Relaxed structures from a DFT study of H at the Σ5 (210)[001] symmetric tilt grain boundary in bcc W

They can include metastable forms and reference structures, such as a clean host or a free molecule. Learned potentials proposed many of the starting structures, and made any amorphous part.

A slab (HW146), relaxed in r2SCAN with the first 21 atoms held:
147
Lattice="12.676 0 0 0 7.0861 0 0 0 38.6" pbc="T T F"
W 5.509 6.376 17.733
W 2.324 6.441 17.822
W 8.72 6.402 17.778
W 11.882 6.481 17.849
W 0.792 4.147 18.247
W 3.969 4.187 18.225
W 7.107 4.219 18.223
W 10.26 4.182 18.231
W 5.672 1.766 18.973
W 8.247 1.747 19.135
W 3.168 1.678 19.284
W 10.762 1.746 19.426
W 0.662 1.762 19.589
W 5.533 4.149 20.318
W 2.357 4.187 20.337
W 8.745 4.184 20.334
W 11.898 4.22 20.34
W 4.002 6.439 20.74
W 7.122 6.482 20.714
W 0.82 6.38 20.831
W 10.286 6.406 20.784
W 2.316 4.89 6.499
W 11.897 4.891 6.5
W 0.768 2.868 7.106
W 3.87 2.886 7.125
W 10.344 2.885 7.127
W 7.11 2.755 7.168
W 2.369 0.751 7.744
W 5.526 0.808 7.742
W 8.691 0.806 7.745
W 11.845 0.752 7.749
W 0.769 5.677 8.386
W 3.94 5.686 8.374
W 10.276 5.685 8.378
W 7.108 5.757 8.458
W 5.527 3.579 9.098
W 8.689 3.578 9.102
W 2.353 3.547 9.16
W 11.86 3.549 9.163
W 0.768 1.402 9.838
W 3.947 1.424 9.827
W 7.109 1.434 9.848
W 10.268 1.425 9.832
W 5.531 6.386 10.515
W 8.686 6.386 10.518
W 2.364 6.381 10.552
W 11.849 6.382 10.557
W 3.946 4.269 11.246
W 0.768 4.274 11.272
W 7.109 4.263 11.252
W 10.269 4.269 11.255
W 5.521 2.141 11.944
W 2.347 2.138 11.966
W 8.697 2.142 11.95
W 11.865 2.139 11.971
W 7.112 0.012 12.648
W 0.765 0.019 12.69
W 3.929 0.015 12.657
W 10.286 0.017 12.67
W 2.348 4.985 13.395
W 5.522 4.989 13.371
W 8.697 4.99 13.38
W 11.864 4.985 13.403
W 3.935 2.859 14.046
W 7.109 2.86 14.033
W 0.768 2.859 14.088
W 10.279 2.861 14.068
W 2.342 0.715 14.797
W 5.521 0.713 14.759
W 8.703 0.715 14.776
W 11.864 0.72 14.816
W 3.937 5.699 15.517
W 7.11 5.696 15.504
W 10.28 5.709 15.538
W 0.767 5.718 15.57
W 5.536 3.55 16.15
W 2.37 3.56 16.175
W 8.675 3.562 16.162
W 11.854 3.562 16.185
W 3.955 1.412 16.802
W 7.11 1.4 16.758
W 10.229 1.431 16.883
W 0.779 1.456 16.979
W 5.547 1.458 21.583
W 8.775 1.432 21.678
W 2.374 1.415 21.763
W 11.896 1.403 21.803
W 0.793 3.551 22.413
W 3.958 3.564 22.391
W 7.148 3.561 22.377
W 10.329 3.563 22.403
W 2.392 5.703 23.044
W 5.561 5.719 22.993
W 8.723 5.711 23.024
W 11.894 5.699 23.057
W 7.14 0.722 23.748
W 0.807 0.717 23.806
W 3.987 0.718 23.764
W 10.302 0.716 23.786
W 2.392 2.862 24.517
W 5.561 2.861 24.476
W 8.724 2.86 24.495
W 11.895 2.865 24.532
W 0.806 4.991 25.184
W 3.98 4.988 25.171
W 7.14 4.986 25.16
W 10.307 4.99 25.181
W 2.398 0.019 25.906
W 5.564 0.021 25.875
W 8.717 0.02 25.89
W 11.894 0.019 25.916
W 0.807 2.149 26.623
W 3.982 2.139 26.6
W 7.141 2.143 26.6
W 10.304 2.14 26.608
W 2.389 4.274 27.311
W 5.558 4.273 27.295
W 8.725 4.274 27.302
W 11.899 4.273 27.317
W 0.806 6.388 28.03
W 3.961 6.387 28.02
W 7.14 6.396 27.998
W 10.325 6.388 28.027
W 2.383 1.432 28.74
W 5.553 1.41 28.737
W 8.731 1.41 28.741
W 11.905 1.433 28.746
W 3.973 3.549 29.405
W 7.143 3.536 29.411
W 10.313 3.549 29.409
W 0.806 3.597 29.451
W 5.544 5.689 30.144
W 8.741 5.69 30.145
W 2.373 5.714 30.175
W 11.913 5.715 30.177
W 0.805 0.822 30.812
W 3.946 0.788 30.822
W 10.341 0.788 30.829
W 7.143 0.692 30.965
W 2.447 2.918 31.446
W 11.842 2.919 31.449
W 5.584 2.881 31.475
W 8.701 2.882 31.477
W 4.044 4.914 32.052
W 10.243 4.916 32.053
W 7.143 4.986 32.06
H 7.146 6.846 32.597

A slab (HW146), relaxed in r2SCAN with the first 21 atoms held:
147
Lattice="12.676 0 0 0 7.0861 0 0 0 38.6" pbc="T T F"
W 5.509 6.376 17.733
W 2.324 6.441 17.822
W 8.72 6.402 17.778
W 11.882 6.481 17.849
W 0.792 4.147 18.247
W 3.969 4.187 18.225
W 7.107 4.219 18.223
W 10.26 4.182 18.231
W 5.672 1.766 18.973
W 8.247 1.747 19.135
W 3.168 1.678 19.284
W 10.762 1.746 19.426
W 0.662 1.762 19.589
W 5.533 4.149 20.318
W 2.357 4.187 20.337
W 8.745 4.184 20.334
W 11.898 4.22 20.34
W 4.002 6.439 20.74
W 7.122 6.482 20.714
W 0.82 6.38 20.831
W 10.286 6.406 20.784
W 2.321 4.9 6.503
W 11.909 4.864 6.495
W 0.772 2.864 7.1
W 3.868 2.889 7.126
W 10.347 2.857 7.121
W 7.112 2.77 7.162
H 8.633 6.059 7.201
W 2.373 0.745 7.74
W 5.524 0.819 7.747
W 8.674 0.806 7.74
W 11.852 0.763 7.757
W 0.768 5.67 8.386
W 3.944 5.686 8.379
W 7.086 5.727 8.434
W 10.285 5.677 8.35
W 5.528 3.582 9.101
W 8.691 3.564 9.105
W 2.353 3.546 9.16
W 11.859 3.544 9.164
W 0.767 1.399 9.837
W 3.945 1.423 9.83
W 7.105 1.428 9.844
W 10.267 1.418 9.832
W 5.527 6.384 10.521
W 8.683 6.381 10.517
W 2.362 6.38 10.551
W 11.845 6.375 10.553
W 3.944 4.268 11.249
W 7.107 4.263 11.248
W 10.268 4.268 11.249
W 0.765 4.271 11.272
W 5.52 2.141 11.944
W 8.695 2.14 11.948
W 2.346 2.135 11.967
W 11.863 2.136 11.97
W 7.111 0.011 12.647
W 0.764 0.018 12.689
W 3.928 0.014 12.659
W 10.285 0.015 12.668
W 2.347 4.984 13.396
W 5.521 4.988 13.372
W 8.695 4.989 13.378
W 11.862 4.984 13.401
W 3.935 2.859 14.047
W 7.108 2.86 14.031
W 0.767 2.858 14.089
W 10.278 2.86 14.065
W 2.341 0.714 14.798
W 5.521 0.713 14.759
W 8.702 0.714 14.775
W 11.863 0.719 14.815
W 3.936 5.699 15.517
W 7.11 5.696 15.503
W 10.28 5.709 15.537
W 0.766 5.718 15.569
W 5.536 3.55 16.15
W 2.369 3.559 16.175
W 8.675 3.561 16.161
W 11.853 3.561 16.183
W 3.955 1.411 16.802
W 7.11 1.4 16.758
W 10.23 1.431 16.882
W 0.778 1.456 16.979
W 5.547 1.459 21.583
W 8.775 1.433 21.678
W 2.373 1.416 21.765
W 11.896 1.404 21.804
W 0.793 3.552 22.414
W 3.957 3.566 22.391
W 7.148 3.562 22.376
W 10.33 3.565 22.404
W 2.392 5.704 23.046
W 5.56 5.721 22.993
W 8.724 5.713 23.025
W 11.895 5.7 23.059
W 7.14 0.724 23.748
W 0.807 0.719 23.808
W 3.986 0.72 23.765
W 10.302 0.718 23.787
W 2.392 2.865 24.519
W 5.56 2.864 24.475
W 8.726 2.863 24.493
W 11.895 2.867 24.535
W 0.807 4.993 25.188
W 3.978 4.992 25.174
W 7.14 4.986 25.155
W 10.308 4.994 25.184
W 2.397 0.022 25.909
W 5.564 0.024 25.876
W 8.718 0.023 25.89
W 11.894 0.022 25.919
W 3.98 2.142 26.605
W 7.141 2.146 26.594
W 10.306 2.142 26.612
W 0.807 2.151 26.628
W 2.388 4.277 27.313
W 5.558 4.275 27.294
W 8.726 4.276 27.301
W 11.901 4.277 27.32
W 0.807 6.391 28.036
W 3.966 6.39 28.031
W 7.141 6.387 27.981
W 10.32 6.391 28.038
W 2.385 1.437 28.742
W 5.557 1.414 28.737
W 8.727 1.414 28.741
W 11.904 1.438 28.747
W 7.142 3.548 29.398
W 3.975 3.558 29.416
W 10.312 3.557 29.42
W 0.806 3.602 29.459
W 2.376 5.721 30.174
W 5.563 5.688 30.166
W 8.723 5.689 30.168
W 11.911 5.721 30.177
W 7.144 0.748 30.817
W 0.804 0.828 30.815
W 3.946 0.775 30.846
W 10.341 0.774 30.853
W 2.449 2.912 31.449
W 5.579 2.877 31.483
W 8.706 2.878 31.486
W 11.839 2.912 31.451
W 7.141 4.806 32.107
W 4.057 4.946 32.059
W 10.231 4.946 32.061
